Relaxed structures: Pm-3m RuAl(100) on P4/mmm BaNb4O6(001)

2 cells of RuAl(100) on 1 of BaNb4O6(001), with [01-1] along [100]; the film is strained by −0.8% and −0.8% in the plane and +0.9% along its normal. The learned potential PET-MAD placed the film on the substrate, for up to three pairs of terminations. DFT then relaxed up to 6 Å on each side of the interface, with the rest of the substrate held and the rest of the film rigid, and the same atoms of each slab alone.

The interface (8 Al, 2 Ba, 8 Nb, 12 O and 8 Ru atoms), relaxed in r2SCAN+rVV10:
38
Lattice="4.1809 0 0 0 4.1809 0 0 0 40.32" pbc="T T F"
O 2.086 2.09 6.847
Ba 0.002 0.001 6.954
O 4.18 2.092 8.793
O 2.088 4.18 8.793
Nb 2.091 2.091 8.887
Nb 2.092 0.003 10.926
Nb 4.179 2.088 10.925
O 4.18 4.178 10.901
Nb 2.09 2.09 12.94
O 2.09 0 13.032
O 0 2.09 13.032
Ba 0 0 15.019
O 2.09 2.09 15.019
O 2.09 0 16.996
O 0 2.09 16.996
Nb 2.09 2.09 17.115
O 4.18 0 19.143
Nb 0 2.09 19.118
Nb 2.09 4.18 19.118
O 0 2.091 21.133
O 2.089 4.18 21.133
Nb 2.09 2.09 21.615
Ru 2.089 0 23.276
Ru 4.18 2.091 23.276
Al 4.18 0 24.702
Al 2.09 2.09 24.774
Ru 2.09 0 26.22
Ru 4.18 2.091 26.22
Al 4.18 0 27.735
Al 2.09 2.091 27.745
Ru 2.09 0 29.231
Ru 4.18 2.09 29.231
Al 2.09 2.09 30.692
Al 4.18 4.18 30.692
Ru 4.179 2.088 32.247
Ru 2.089 4.178 32.247
Al 4.18 0 33.533
Al 2.09 2.091 33.533

The strained slab of Pm-3m RuAl(100) alone (8 Al and 8 Ru atoms), relaxed in r2SCAN+rVV10:
16
Lattice="4.1809 0 0 0 4.1809 0 0 0 24" pbc="T T F"
Ru 2.394 0.003 6.902
Ru 3.876 2.092 6.902
Al 0.133 0.002 8.393
Al 1.956 2.093 8.393
Ru 2.143 0.002 9.818
Ru 4.126 2.092 9.819
Al 0.025 0.002 11.333
Al 2.064 2.092 11.333
Ru 2.09 0.002 12.806
Ru 4.18 2.092 12.806
Al 4.18 0.001 14.267
Al 2.09 2.091 14.267
Ru 4.179 2.09 15.822
Ru 2.089 4.18 15.822
Al 4.18 0.002 17.108
Al 2.09 2.092 17.108

The interface (8 Al, 2 Ba, 8 Nb, 12 O and 8 Ru atoms), relaxed in r2SCAN+rVV10:
38
Lattice="4.1809 0 0 0 4.1809 0 0 0 40.32" pbc="T T F"
O 2.086 2.09 6.918
Ba 0.002 0.001 7.026
O 4.18 2.092 8.864
O 2.088 4.18 8.864
Nb 2.091 2.091 8.958
Nb 2.092 0.003 10.997
Nb 4.179 2.088 10.997
O 4.18 4.178 10.972
Nb 2.09 2.09 13.012
O 2.09 0 13.104
O 0 2.09 13.104
Ba 0 0 15.09
O 2.09 2.09 15.09
O 2.091 0.001 17.08
O 0 2.092 17.08
Nb 2.091 2.092 17.164
O 0.001 0.002 19.172
Nb 2.091 0.002 19.173
Nb 0.001 2.092 19.173
Nb 2.091 2.093 21.156
O 2.093 0.002 21.298
O 0.001 2.091 21.298
Al 2.091 0.003 23.204
Al 0.001 2.094 23.204
Ru 2.091 2.094 24.415
Ru 0.001 0.004 24.576
Al 2.091 0.004 26.044
Al 0.001 2.094 26.044
Ru 0.001 0.004 27.555
Ru 2.092 2.094 27.558
Al 2.092 0.004 29.039
Al 0.001 2.094 29.039
Ru 0.003 0.004 30.538
Ru 2.093 2.094 30.538
Al 2.094 0.003 32.018
Al 0.003 2.094 32.018
Ru 0.004 0.004 33.43
Ru 2.095 2.094 33.43

The strained slab of Pm-3m RuAl(100) alone (8 Al and 8 Ru atoms), relaxed in r2SCAN+rVV10:
16
Lattice="4.1809 0 0 0 4.1809 0 0 0 24" pbc="T T F"
Al 2.096 0.008 6.928
Al 0.006 2.098 6.928
Ru 0.005 0.008 8.152
Ru 2.096 2.098 8.152
Al 2.096 0.008 9.727
Al 0.006 2.098 9.727
Ru 0.006 0.008 11.218
Ru 2.096 2.098 11.218
Al 2.096 0.008 12.697
Al 0.005 2.098 12.697
Ru 0.007 0.008 14.196
Ru 2.098 2.098 14.196
Al 2.098 0.007 15.676
Al 0.007 2.098 15.676
Ru 0.009 0.008 17.088
Ru 2.099 2.098 17.088
